Relaxed structures from a DFT study of an O vacancy holding one H in amorphous In-Ga oxide (In:Ga = 1:2)

They can include metastable forms and reference structures, such as a clean host or a free molecule. Learned potentials proposed many of the starting structures, and made any amorphous part.

A periodic cell (Ga48HIn24O107, charge -1), relaxed in HSE06:
180
Lattice="13.1035 0 0 0 13.1035 0 0 0 13.1035" pbc="T T T"
O 5.706 1.209 0.017
In 9.505 9.885 0.083
O 3.374 12.832 0.066
In 12.473 10.425 0.233
Ga 4.504 6.151 0.259
O 8.35 8.164 0.538
O 0.652 8.53 0.461
O 1.031 11.546 0.932
O 6.331 6.455 0.962
O 5.954 9.5 1.018
O 10.627 0.745 1.148
Ga 3.298 1.246 1.11
O 6.018 3.525 1.161
O 3.602 7.798 1.233
O 8.587 2.865 1.253
In 7.778 4.877 1.326
Ga 11.682 5.261 1.539
Ga 4.194 9.549 1.511
In 6.947 1.618 1.615
Ga 0.459 3.082 1.645
O 11.651 3.342 1.709
O 9.745 5.659 1.741
Ga 6.866 8.055 1.683
H 10.548 9.087 1.73
O 9.254 11.187 1.702
O 4.113 5.339 1.939
Ga 10.163 2.354 2.013
O 1.733 1.837 2.074
Ga 0.455 7.928 2.235
In 11.152 12.018 2.196
O 0.462 4.772 2.331
O 12.03 6.903 2.367
In 9.95 7.594 2.463
O 6.989 12.873 2.547
O 4.219 0.955 2.633
Ga 5.195 3.994 2.765
Ga 3.554 6.807 2.946
O 3.288 10.204 2.942
In 1.352 11.187 2.918
Ga 8.224 11.688 3.104
O 1.733 6.975 3.206
O 7.786 7.769 3.245
O 0.146 9.464 3.239
O 6.846 4.902 3.406
O 4.923 8.163 3.449
O 12.73 12.486 3.445
O 6.552 2.318 3.681
Ga 2.856 1.586 3.794
O 9.677 2.289 3.782
O 3.795 3.303 3.789
Ga 0.603 5.569 4.019
O 2.169 12.745 4.008
In 5.688 0.382 4.103
O 9.769 12.292 4.106
O 7.535 10.391 4.22
In 6.248 6.688 4.41
O 10.119 8.456 4.404
Ga 4.318 9.637 4.505
O 4.297 5.992 4.572
In 8.049 3.441 4.701
O 4.959 11.457 4.776
Ga 0.418 0.183 4.905
O 1.351 1.871 4.88
O 12.46 4.159 4.928
Ga 8.381 8.843 4.89
In 12.061 8.954 4.896
O 12.817 6.883 5.049
Ga 3.628 4.436 5.227
O 9.721 5.097 5.153
In 10.194 1.018 5.3
O 1.818 4.757 5.313
O 4.058 0.968 5.384
O 7.135 12.848 5.516
O 2.865 9.878 5.707
O 11.608 10.858 5.726
In 3.104 12.063 5.748
Ga 0.732 3.306 5.789
O 7.617 7.394 5.848
Ga 6.529 11.042 5.797
Ga 9.885 11.339 5.785
O 5.679 9.245 5.883
O 12.152 1 5.981
Ga 11.307 4.894 6.133
O 7.257 4.723 6.307
O 1.024 12.252 6.348
O 8.732 2.162 6.389
Ga 8.654 5.942 6.366
O 8.772 10.028 6.423
O 4.616 3.717 6.583
Ga 0.323 7.149 6.784
O 12.878 8.875 6.828
Ga 4.571 1.881 6.881
O 9.534 12.768 6.87
Ga 7.746 0.534 7.093
O 5.045 6.511 7.276
O 2.099 7.456 7.254
Ga 5.754 8.277 7.435
Ga 2.628 9.26 7.399
In 12.904 10.923 7.392
O 12.534 5.717 7.477
O 0.507 2.876 7.564
O 10.753 3.841 7.554
O 6.082 1.267 7.695
Ga 6.09 4.944 7.71
O 6.711 11.291 7.681
O 3.675 12.037 7.701
Ga 12.729 1.282 7.763
O 9.712 6.259 7.785
Ga 3.338 6.337 7.999
O 3.24 1.67 8.187
Ga 9.611 2.496 8.161
O 2.513 4.731 8.166
Ga 8.284 10.207 8.261
O 4.192 8.933 8.384
O 7.172 8.709 8.474
O 1.51 10.199 8.532
O 11.113 1.394 8.588
Ga 2.651 0.027 8.819
O 8.413 1.174 8.814
O 0.734 0.15 8.863
In 0.522 4.56 8.895
O 7.088 5.949 9.023
O 11.7 11.345 9.049
O 5.616 3.819 9.057
Ga 10.502 4.954 9.095
O 9.75 9.158 9.074
In 5.142 11.364 9.077
In 8.689 7.382 9.215
In 3.637 3.343 9.339
O 8.752 11.507 9.514
In 10.285 12.905 9.543
O 9.183 3.706 9.618
In 6.595 1.932 9.671
O 3.664 6.589 9.799
O 12.013 4.085 10.104
Ga 11.032 9.939 10.102
Ga 1.072 9.741 10.241
O 3.524 12.277 10.222
O 0.657 6.265 10.256
Ga 4.122 8.419 10.326
O 10.291 6.31 10.367
O 12.564 8.899 10.416
O 6.306 12.796 10.42
O 5.236 9.911 10.572
O 2.159 3.999 10.691
Ga 0.391 13.082 10.732
O 4.683 2.125 10.769
Ga 2.318 5.897 10.913
In 6.375 5.885 10.928
O 2.364 8.672 10.981
Ga 7.897 12.091 11.049
O 7.782 7.582 11.136
O 11.802 0.336 11.213
O 1.748 1.084 11.168
In 12.085 6.994 11.307
O 0.965 11.315 11.333
O 9.15 0.27 11.434
Ga 8.832 3.56 11.447
O 7.153 2.886 11.454
In 4.64 0.219 11.619
O 5.108 7.533 11.765
O 10.875 10.66 11.804
Ga 11.995 3.786 11.925
Ga 1.954 2.674 11.978
In 6.499 9.114 12.027
O 10.414 2.797 12.127
O 5.042 4.832 12.053
O 7.825 10.669 12.159
O 8.367 5.199 12.3
Ga 9.129 6.925 12.271
Ga 10.54 0.919 12.418
O 10.611 7.96 12.438
Ga 5.36 3.001 12.457
O 2.666 6.377 12.596
Ga 2.275 11.479 12.722
O 0.358 3.027 12.836
O 11.948 5.407 12.782
Ga 2.379 8.231 12.884
O 3.41 2.696 13.088
O 3.246 9.968 13.052

A periodic cell (Ga48HIn24O107, charge +1), relaxed in r2SCAN:
180
Lattice="13.1035 0 0 0 13.1035 0 0 0 13.1035" pbc="T T T"
O 3.291 9.935 -0.001
O 3.262 12.835 0.024
In 9.45 9.831 0.08
Ga 4.488 6.095 0.32
O 0.656 8.332 0.396
O 0.903 11.331 0.846
O 6.398 6.424 0.888
O 8.713 7.995 0.905
Ga 3.297 1.28 1.029
O 5.98 3.486 1.143
O 6.055 9.391 1.096
O 10.591 0.683 1.163
O 8.562 2.753 1.152
In 7.734 4.759 1.302
O 3.623 7.731 1.258
In 6.907 1.54 1.507
Ga 11.648 5.162 1.528
Ga 0.455 3.067 1.581
Ga 4.268 9.454 1.56
O 11.656 3.237 1.691
Ga 7.035 7.946 1.714
O 9.324 10.952 1.819
O 9.72 5.319 1.911
O 1.705 1.812 2.001
Ga 10.113 2.333 2.023
O 4.157 5.319 2.008
Ga 0.396 7.706 2.123
In 11.138 11.973 2.176
O 0.411 4.79 2.275
O 11.868 6.873 2.356
O 6.992 12.814 2.47
O 4.18 0.951 2.565
H 12.413 9.771 2.608
Ga 5.17 3.874 2.792
In 1.454 11.226 2.802
O 3.278 10.158 2.926
Ga 3.537 6.774 3.008
Ga 8.228 11.661 3.099
In 9.837 6.924 3.164
O 1.682 6.952 3.208
O 0.024 9.361 3.154
O 7.721 7.618 3.415
O 12.766 12.332 3.392
O 6.789 4.848 3.487
O 4.879 8.135 3.526
O 6.397 2.281 3.586
Ga 2.803 1.58 3.735
O 9.556 2.372 3.787
O 3.681 3.297 3.758
O 2.161 12.764 3.947
In 5.62 0.315 4.008
Ga 0.58 5.523 4.02
O 9.768 12.328 4.081
O 7.477 10.397 4.211
O 10.065 8.653 4.28
Ga 4.3 9.623 4.534
In 6.161 6.619 4.583
In 7.79 3.32 4.75
O 4.182 5.99 4.673
O 4.927 11.452 4.721
Ga 0.37 0.152 4.848
O 1.255 1.857 4.783
O 12.389 4.189 4.878
Ga 8.306 8.893 4.925
In 11.97 8.904 5.037
O 9.949 5.764 5.095
O 12.805 6.888 5.08
O 4.022 0.949 5.329
In 10.112 1.075 5.299
Ga 3.566 4.371 5.256
O 1.753 4.72 5.306
O 7.119 12.893 5.437
Ga 0.643 3.267 5.732
O 2.82 9.888 5.675
O 11.64 10.872 5.711
In 3.078 12.082 5.707
Ga 6.501 11.103 5.766
Ga 9.913 11.372 5.761
O 12.101 0.976 5.924
O 5.672 9.335 5.941
O 7.564 7.489 5.994
Ga 11.396 5.098 6.122
O 1.016 12.275 6.306
O 8.622 2.176 6.38
O 7.39 4.806 6.358
Ga 8.733 6.09 6.438
O 8.825 10.04 6.419
O 4.681 3.649 6.496
Ga 4.576 1.834 6.832
Ga 0.415 7.178 6.811
O 12.844 8.865 6.919
O 9.509 12.773 6.871
Ga 7.671 0.401 7.143
O 2.187 7.498 7.208
O 5.174 6.533 7.267
O 10.597 4.011 7.425
Ga 2.707 9.314 7.397
In 12.924 10.969 7.413
O 0.455 2.891 7.518
O 12.591 5.762 7.498
Ga 5.871 8.31 7.45
O 6.818 11.455 7.643
O 6.025 1.169 7.726
Ga 12.699 1.28 7.714
O 3.672 12.004 7.653
Ga 6.273 5.051 7.841
Ga 3.426 6.353 7.937
O 9.718 6.402 7.907
O 2.569 4.752 8.047
O 3.204 1.674 8.113
Ga 9.555 2.583 8.097
Ga 8.356 10.278 8.257
O 4.263 8.965 8.371
O 11.08 1.5 8.519
O 1.532 10.207 8.515
O 7.196 8.839 8.58
Ga 2.63 0.033 8.753
O 0.7 0.133 8.799
O 8.418 1.199 8.797
In 0.579 4.559 8.878
O 5.696 3.807 8.998
In 5.178 11.414 9.035
Ga 10.478 5.035 9.103
O 9.832 9.218 9.057
O 11.705 11.433 9.055
In 3.684 3.367 9.232
O 7.133 6.062 9.198
In 8.714 7.506 9.382
In 10.251 13.017 9.523
O 9.169 3.756 9.601
O 8.776 11.534 9.565
In 6.601 1.924 9.675
O 3.695 6.615 9.747
O 11.996 4.163 10.048
Ga 11.031 10.059 10.124
O 3.493 12.267 10.149
O 0.695 6.325 10.224
Ga 1.132 9.781 10.233
Ga 4.154 8.441 10.283
O 6.301 12.815 10.43
O 10.299 6.37 10.481
O 2.159 4.036 10.58
O 5.192 9.997 10.576
Ga 0.387 0.008 10.688
O 4.657 2.159 10.718
O 12.591 9.067 10.657
Ga 2.368 5.926 10.869
O 2.399 8.688 10.981
O 1.757 1.137 11.051
Ga 7.895 12.123 11.089
O 11.795 0.391 11.181
In 6.499 5.98 11.154
In 12.165 7.026 11.331
O 0.99 11.358 11.291
Ga 8.828 3.549 11.437
O 7.898 7.731 11.382
O 9.108 0.347 11.451
O 7.136 2.901 11.478
In 4.543 0.226 11.55
O 5.114 7.59 11.749
O 10.764 10.784 11.816
Ga 1.94 2.719 11.886
Ga 11.969 3.807 11.864
O 10.416 2.801 12.106
O 5.037 4.859 12.06
In 6.407 9.222 12.052
O 8.425 5.214 12.328
O 7.782 10.73 12.256
Ga 10.537 0.926 12.425
Ga 5.308 3.018 12.411
Ga 9.297 6.922 12.404
O 10.749 8.075 12.509
O 2.694 6.339 12.58
Ga 2.25 11.413 12.716
O 0.353 3.086 12.764
O 11.839 5.41 12.78
Ga 2.441 8.195 12.873
O 3.368 2.762 13.036
O 5.563 1.2 13.088
In 12.413 10.161 13.095

A periodic cell (Ga48HIn24O107, charge +1), relaxed in HSE06:
180
Lattice="13.1035 0 0 0 13.1035 0 0 0 13.1035" pbc="T T T"
O 3.274 9.948 -0.001
O 3.285 12.842 0.028
In 9.47 9.867 0.057
In 12.418 10.234 0.106
Ga 4.502 6.121 0.304
O 0.657 8.393 0.435
O 8.639 8.076 0.782
O 6.399 6.429 0.916
O 0.939 11.395 0.857
Ga 3.264 1.272 1.055
O 6.035 9.402 1.068
O 10.602 0.705 1.165
O 8.555 2.768 1.185
O 5.99 3.494 1.15
In 7.736 4.773 1.291
O 3.619 7.75 1.255
In 6.908 1.551 1.534
Ga 11.646 5.187 1.507
Ga 4.259 9.472 1.549
Ga 0.445 3.084 1.588
O 11.648 3.264 1.696
Ga 7.037 7.974 1.686
O 9.335 10.983 1.803
O 9.713 5.362 1.896
O 1.694 1.829 2.022
Ga 10.115 2.35 2.03
O 4.153 5.335 1.988
Ga 0.392 7.719 2.141
In 11.127 12.014 2.208
O 0.399 4.799 2.285
O 11.864 6.884 2.359
O 6.995 12.825 2.489
O 4.167 0.933 2.578
H 12.429 9.789 2.64
Ga 5.169 3.906 2.775
In 1.472 11.251 2.806
O 3.282 10.174 2.926
Ga 3.538 6.786 2.988
Ga 8.226 11.658 3.091
In 9.864 6.87 3.242
O 1.685 6.951 3.2
O 0.029 9.372 3.18
O 7.754 7.633 3.366
O 12.771 12.335 3.403
O 6.796 4.841 3.485
O 4.876 8.149 3.514
O 6.404 2.266 3.597
Ga 2.817 1.58 3.76
O 9.568 2.37 3.798
O 3.707 3.296 3.752
In 5.618 0.308 4.021
Ga 0.589 5.524 4.026
O 2.163 12.759 3.978
O 9.767 12.328 4.081
O 7.488 10.397 4.21
O 10.074 8.614 4.314
In 6.177 6.643 4.509
Ga 4.301 9.63 4.534
O 4.216 5.99 4.637
In 7.786 3.302 4.747
O 4.925 11.451 4.745
O 1.273 1.851 4.809
Ga 0.378 0.149 4.865
O 12.416 4.191 4.899
Ga 8.31 8.889 4.92
In 11.974 8.91 5.04
O 9.955 5.713 5.106
O 12.815 6.896 5.071
Ga 3.59 4.386 5.234
O 4.027 0.948 5.344
In 10.123 1.076 5.302
O 1.777 4.717 5.295
O 7.102 12.881 5.456
Ga 0.672 3.271 5.745
O 2.837 9.891 5.692
O 11.617 10.857 5.728
In 3.08 12.078 5.735
Ga 6.502 11.091 5.781
Ga 9.897 11.374 5.766
O 12.104 0.975 5.928
O 7.573 7.449 5.928
O 5.68 9.312 5.926
Ga 11.4 5.065 6.141
O 1.008 12.257 6.314
O 8.632 2.17 6.375
O 7.393 4.765 6.36
Ga 8.716 6.057 6.425
O 8.802 10.048 6.416
O 4.67 3.656 6.493
Ga 4.572 1.846 6.844
Ga 0.405 7.173 6.805
O 9.499 12.786 6.849
O 12.856 8.865 6.902
Ga 7.678 0.434 7.13
O 2.172 7.482 7.214
O 5.148 6.522 7.282
O 10.609 3.983 7.435
Ga 5.828 8.304 7.449
Ga 2.686 9.295 7.401
In 12.92 10.955 7.412
O 0.451 2.894 7.524
O 12.592 5.756 7.495
O 6.032 1.188 7.72
Ga 12.697 1.285 7.72
O 6.78 11.416 7.659
O 3.666 12.026 7.679
Ga 6.244 5.029 7.812
O 9.713 6.377 7.878
Ga 3.41 6.352 7.964
O 3.215 1.684 8.136
Ga 9.559 2.564 8.108
O 2.556 4.751 8.088
Ga 8.331 10.263 8.261
O 4.235 8.935 8.373
O 11.074 1.468 8.52
O 7.197 8.794 8.533
O 1.525 10.2 8.514
Ga 2.633 0.05 8.782
O 0.707 0.152 8.813
O 8.407 1.203 8.796
In 0.572 4.56 8.887
O 5.669 3.797 8.985
O 11.697 11.417 9.041
Ga 10.48 5.018 9.093
O 9.793 9.216 9.08
In 5.168 11.432 9.056
O 7.13 6.021 9.169
In 3.674 3.366 9.259
In 8.708 7.477 9.341
O 8.767 11.547 9.54
In 10.262 12.995 9.536
O 9.182 3.745 9.599
In 6.596 1.936 9.668
O 3.675 6.615 9.77
O 12 4.144 10.047
Ga 11.05 10.024 10.108
O 0.68 6.292 10.249
Ga 1.113 9.765 10.229
O 3.511 12.296 10.175
Ga 4.141 8.437 10.297
O 10.295 6.354 10.439
O 6.298 12.819 10.433
O 12.583 8.993 10.515
O 2.169 4.026 10.61
O 5.209 9.974 10.555
Ga 0.382 -0.001 10.695
O 4.671 2.163 10.73
Ga 2.352 5.918 10.889
O 2.391 8.696 10.99
O 1.738 1.128 11.081
In 6.477 5.971 11.105
Ga 7.893 12.127 11.066
O 11.795 0.384 11.188
In 12.129 7.022 11.297
O 7.861 7.699 11.311
O 0.986 11.344 11.291
O 9.131 0.317 11.45
Ga 8.832 3.57 11.429
O 7.146 2.916 11.455
In 4.569 0.247 11.575
O 5.119 7.585 11.753
O 10.837 10.741 11.814
Ga 1.942 2.709 11.906
Ga 11.975 3.809 11.865
In 6.427 9.207 12.033
O 10.414 2.809 12.106
O 5.059 4.862 12.069
O 7.8 10.716 12.211
O 8.424 5.225 12.325
Ga 10.539 0.938 12.423
Ga 5.33 3.018 12.418
Ga 9.25 6.953 12.377
O 10.726 8.054 12.474
O 2.696 6.361 12.585
Ga 2.261 11.433 12.7
O 0.354 3.087 12.776
O 11.861 5.412 12.768
Ga 2.425 8.21 12.881
O 3.379 2.729 13.043
O 5.626 1.21 13.081

A periodic cell (Ga48HIn24O107, charge +1), relaxed in r2SCAN:
180
Lattice="13.1035 0 0 0 13.1035 0 0 0 13.1035" pbc="T T T"
O 5.504 1.227 0.025
In 9.137 10.153 0.14
O 3.026 9.984 0.176
Ga 4.51 6.128 0.298
O 0.636 8.298 0.471
O 8.62 8.229 0.747
O 6.446 6.45 0.856
Ga 3.507 1.276 0.982
O 10.686 0.646 1.107
O 8.608 2.744 1.144
O 6.026 3.5 1.13
O 6.001 9.408 1.067
O 1.014 12.027 1.13
O 3.637 7.739 1.241
In 7.781 4.777 1.292
H 1.179 12.968 1.385
In 6.94 1.554 1.509
Ga 11.716 5.142 1.5
Ga 0.479 2.985 1.575
Ga 4.228 9.476 1.571
O 11.673 3.213 1.692
Ga 7.025 7.986 1.698
O 9.754 5.41 1.82
O 1.719 1.662 1.913
O 9.474 11.083 1.905
In 11.447 11.857 1.885
Ga 10.154 2.268 2.012
O 4.21 5.333 1.983
O 0.474 4.7 2.26
Ga 0.401 7.795 2.256
O 11.941 6.795 2.418
O 7.074 12.842 2.484
O 4.202 0.86 2.583
Ga 5.196 3.884 2.777
Ga 3.559 6.756 3.003
O 3.297 10.132 2.986
In 1.376 11.018 3.007
O 1.715 6.896 3.22
O 0.099 9.37 3.2
Ga 8.343 11.757 3.194
In 9.941 6.847 3.263
O 7.792 7.609 3.343
O 6.841 4.842 3.458
O 4.913 8.111 3.519
O 12.68 12.265 3.469
O 6.404 2.282 3.586
Ga 2.8 1.509 3.688
O 3.675 3.257 3.683
O 9.575 2.339 3.77
O 2.122 12.697 3.948
In 5.662 0.292 4.022
Ga 0.587 5.481 3.985
O 7.495 10.386 4.119
O 9.756 12.358 4.26
O 10.112 8.593 4.354
In 6.204 6.617 4.537
O 4.236 5.936 4.637
Ga 4.338 9.601 4.554
O 1.245 1.826 4.721
In 7.829 3.314 4.729
O 4.973 11.435 4.743
Ga 0.36 0.12 4.857
O 12.399 4.141 4.866
Ga 8.331 8.893 4.858
In 12.068 9.006 4.938
O 9.931 5.629 5.069
O 12.758 6.824 5.058
Ga 3.571 4.329 5.195
O 4.02 0.928 5.304
In 10.143 1.071 5.316
O 1.764 4.685 5.287
O 7.162 12.869 5.453
Ga 0.66 3.227 5.708
O 2.844 9.873 5.69
In 3.096 12.06 5.687
Ga 6.575 11.061 5.761
O 7.611 7.468 5.922
O 5.711 9.298 5.92
O 11.581 10.841 5.852
Ga 9.883 11.39 5.872
O 12.118 0.972 5.953
Ga 11.434 5.089 6.103
O 1.017 12.242 6.31
O 8.653 2.17 6.377
O 7.387 4.785 6.352
Ga 8.736 6.063 6.402
O 8.658 10.109 6.383
O 4.655 3.631 6.467
Ga 0.426 7.16 6.738
Ga 4.559 1.824 6.806
O 13.045 8.911 6.786
O 9.511 12.773 7.026
Ga 7.677 0.437 7.146
O 2.197 7.457 7.18
O 5.17 6.534 7.272
O 10.634 4.005 7.423
Ga 2.615 9.287 7.4
O 0.479 2.881 7.506
O 12.591 5.78 7.498
Ga 5.804 8.321 7.462
In 12.932 10.968 7.458
O 3.632 12.011 7.638
O 6.037 1.217 7.688
Ga 12.693 1.294 7.735
O 6.75 11.442 7.665
Ga 6.277 5.06 7.829
Ga 3.426 6.333 7.931
O 9.73 6.398 7.855
O 3.201 1.664 8.106
Ga 9.572 2.6 8.105
O 2.569 4.738 8.052
Ga 8.267 10.28 8.252
O 4.211 8.989 8.368
O 11.088 1.523 8.56
O 7.144 8.818 8.584
O 1.502 10.184 8.598
Ga 2.598 0.029 8.735
O 0.675 0.119 8.808
O 8.405 1.242 8.813
In 0.587 4.563 8.852
O 9.81 9.217 8.923
O 5.669 3.83 8.984
In 5.104 11.38 9.009
Ga 10.496 5.056 9.071
O 11.691 11.407 9.1
In 3.666 3.355 9.222
O 7.154 6.043 9.191
In 8.712 7.501 9.317
In 10.209 12.991 9.449
In 6.589 1.978 9.647
O 9.178 3.794 9.588
O 8.732 11.492 9.591
O 3.684 6.626 9.742
O 12.016 4.197 10.05
Ga 10.939 10.027 10.083
O 3.456 12.262 10.127
O 0.737 6.341 10.178
Ga 4.111 8.439 10.286
Ga 1.102 9.805 10.332
O 6.253 12.889 10.34
O 10.313 6.414 10.423
O 2.154 4.022 10.593
O 5.129 10.004 10.592
Ga 0.372 0.01 10.705
O 4.657 2.192 10.727
O 12.537 9.083 10.755
Ga 2.383 5.906 10.874
O 1.766 1.123 11.048
O 2.383 8.699 11.044
Ga 7.819 12.209 11.026
O 11.768 0.346 11.161
In 6.533 6.002 11.152
In 12.186 6.894 11.289
O 7.923 7.802 11.314
O 9.092 0.349 11.425
Ga 8.837 3.598 11.42
O 0.958 11.383 11.393
In 4.537 0.24 11.488
O 7.146 2.926 11.478
O 5.117 7.587 11.741
Ga 12 3.737 11.849
O 10.504 10.611 11.776
Ga 1.966 2.698 11.902
O 5.056 4.888 12.045
In 6.387 9.226 12.023
O 10.409 2.801 12.07
O 8.448 5.285 12.301
O 7.493 10.955 12.307
Ga 10.526 0.933 12.383
Ga 5.324 3.058 12.404
Ga 9.288 7.048 12.419
O 2.695 6.331 12.583
O 10.914 7.903 12.631
O 0.351 2.972 12.756
O 11.946 5.326 12.762
Ga 2.162 11.52 12.808
Ga 2.382 8.173 12.917
In 12.099 9.709 13.013
O 3.385 2.806 13.056
O 3.342 12.834 13.082

A periodic cell (Ga48HIn24O107, charge +1), relaxed in HSE06:
180
Lattice="13.1035 0 0 0 13.1035 0 0 0 13.1035" pbc="T T T"
O 5.525 1.237 0.037
O 3.046 9.995 0.175
In 9.095 10.24 0.157
Ga 4.517 6.144 0.289
O 0.645 8.332 0.506
O 8.611 8.296 0.694
O 6.469 6.454 0.856
Ga 3.491 1.283 1
O 5.998 9.406 1.048
O 10.698 0.647 1.085
O 6.043 3.507 1.138
O 1.037 12.01 1.136
O 8.603 2.738 1.162
O 3.64 7.747 1.237
In 7.794 4.778 1.287
H 1.187 12.948 1.386
In 6.935 1.56 1.534
Ga 11.714 5.149 1.492
Ga 0.474 2.99 1.57
Ga 4.233 9.476 1.576
O 11.67 3.216 1.687
Ga 7.047 8 1.667
O 9.751 5.422 1.829
O 1.718 1.676 1.924
O 9.472 11.133 1.918
In 11.464 11.857 1.854
Ga 10.159 2.263 2.006
O 4.225 5.349 1.972
O 0.458 4.697 2.267
Ga 0.401 7.797 2.278
O 11.936 6.803 2.409
O 7.072 12.854 2.509
O 4.194 0.845 2.592
Ga 5.204 3.905 2.769
Ga 3.563 6.761 2.994
O 3.297 10.134 2.986
In 1.379 11.015 3.012
O 1.722 6.883 3.211
O 0.115 9.369 3.229
Ga 8.341 11.774 3.223
In 9.956 6.831 3.285
O 7.808 7.627 3.308
O 12.675 12.269 3.45
O 6.854 4.84 3.459
O 4.901 8.12 3.509
O 6.411 2.273 3.599
Ga 2.806 1.503 3.702
O 3.698 3.253 3.671
O 9.585 2.337 3.768
In 5.654 0.286 4.035
Ga 0.598 5.473 3.988
O 2.117 12.68 3.965
O 7.507 10.395 4.143
O 9.738 12.371 4.298
O 10.117 8.577 4.359
In 6.217 6.643 4.482
O 4.269 5.931 4.612
Ga 4.328 9.603 4.559
O 1.256 1.809 4.737
In 7.829 3.308 4.721
O 4.961 11.431 4.766
Ga 0.357 0.105 4.854
O 12.421 4.135 4.88
Ga 8.341 8.896 4.861
In 12.058 9.018 4.939
O 12.771 6.82 5.043
O 9.951 5.621 5.076
Ga 3.592 4.332 5.173
O 4.018 0.92 5.314
In 10.161 1.079 5.307
O 1.784 4.669 5.271
O 7.137 12.858 5.48
Ga 0.682 3.22 5.71
O 2.849 9.875 5.707
In 3.083 12.056 5.709
Ga 6.556 11.048 5.781
O 7.626 7.439 5.868
O 5.707 9.263 5.902
O 11.555 10.83 5.87
Ga 9.866 11.399 5.901
O 12.121 0.972 5.95
Ga 11.444 5.072 6.106
O 0.994 12.212 6.3
O 8.67 2.173 6.36
O 7.404 4.759 6.37
Ga 8.735 6.046 6.391
O 8.66 10.102 6.399
O 4.644 3.624 6.454
Ga 0.421 7.158 6.72
Ga 4.558 1.829 6.811
O 13.038 8.905 6.767
O 9.503 12.795 7.032
Ga 7.699 0.512 7.112
O 2.186 7.445 7.177
O 5.161 6.525 7.3
O 10.644 3.999 7.426
Ga 2.591 9.273 7.405
O 0.478 2.883 7.506
O 12.597 5.779 7.49
Ga 5.766 8.324 7.463
In 12.92 10.951 7.457
O 6.044 1.221 7.68
Ga 12.695 1.296 7.732
O 6.689 11.35 7.677
O 3.597 12.024 7.66
Ga 6.28 5.059 7.832
O 9.718 6.384 7.847
Ga 3.416 6.336 7.948
O 3.217 1.677 8.123
Ga 9.589 2.602 8.118
O 2.563 4.742 8.079
Ga 8.235 10.248 8.26
O 4.182 8.968 8.368
O 11.089 1.505 8.556
O 7.143 8.758 8.557
O 1.469 10.152 8.601
O 0.675 0.122 8.801
Ga 2.597 0.059 8.764
O 8.4 1.272 8.805
In 0.586 4.568 8.849
O 5.653 3.812 8.956
O 9.776 9.204 8.963
In 5.081 11.399 9.018
Ga 10.505 5.057 9.063
O 11.669 11.386 9.089
In 3.663 3.361 9.236
O 7.161 6.002 9.215
In 8.704 7.473 9.308
In 10.203 12.975 9.423
In 6.583 1.99 9.639
O 9.204 3.797 9.591
O 8.712 11.498 9.559
O 3.661 6.636 9.754
O 12.03 4.196 10.048
Ga 10.927 10.016 10.094
O 3.479 12.299 10.142
O 0.727 6.334 10.19
Ga 4.097 8.438 10.293
Ga 1.087 9.809 10.345
O 6.249 12.91 10.335
O 10.323 6.414 10.4
O 2.168 4.031 10.607
O 5.136 9.988 10.566
Ga 0.376 0.017 10.698
O 4.67 2.206 10.738
O 12.527 9.088 10.776
Ga 2.372 5.909 10.884
O 1.752 1.155 11.002
Ga 7.813 12.218 10.994
O 2.377 8.715 11.057
O 11.775 0.336 11.154
In 6.54 6.01 11.163
In 12.174 6.874 11.278
O 7.91 7.792 11.299
O 9.115 0.32 11.4
Ga 8.843 3.614 11.413
O 0.985 11.402 11.381
In 4.56 0.266 11.504
O 7.157 2.936 11.463
O 5.123 7.589 11.738
Ga 12.006 3.729 11.845
O 10.482 10.569 11.792
Ga 1.973 2.699 11.901
In 6.385 9.228 12.006
O 10.411 2.801 12.061
O 5.08 4.894 12.059
O 8.463 5.297 12.305
O 7.466 10.97 12.274
Ga 10.532 0.933 12.361
Ga 5.34 3.061 12.412
Ga 9.274 7.078 12.414
O 2.7 6.351 12.582
O 10.928 7.858 12.636
O 0.358 2.966 12.755
O 11.963 5.312 12.759
Ga 2.179 11.523 12.805
Ga 2.378 8.187 12.927
In 12.055 9.662 13.033
O 3.391 2.794 13.055
O 3.324 12.87 13.062
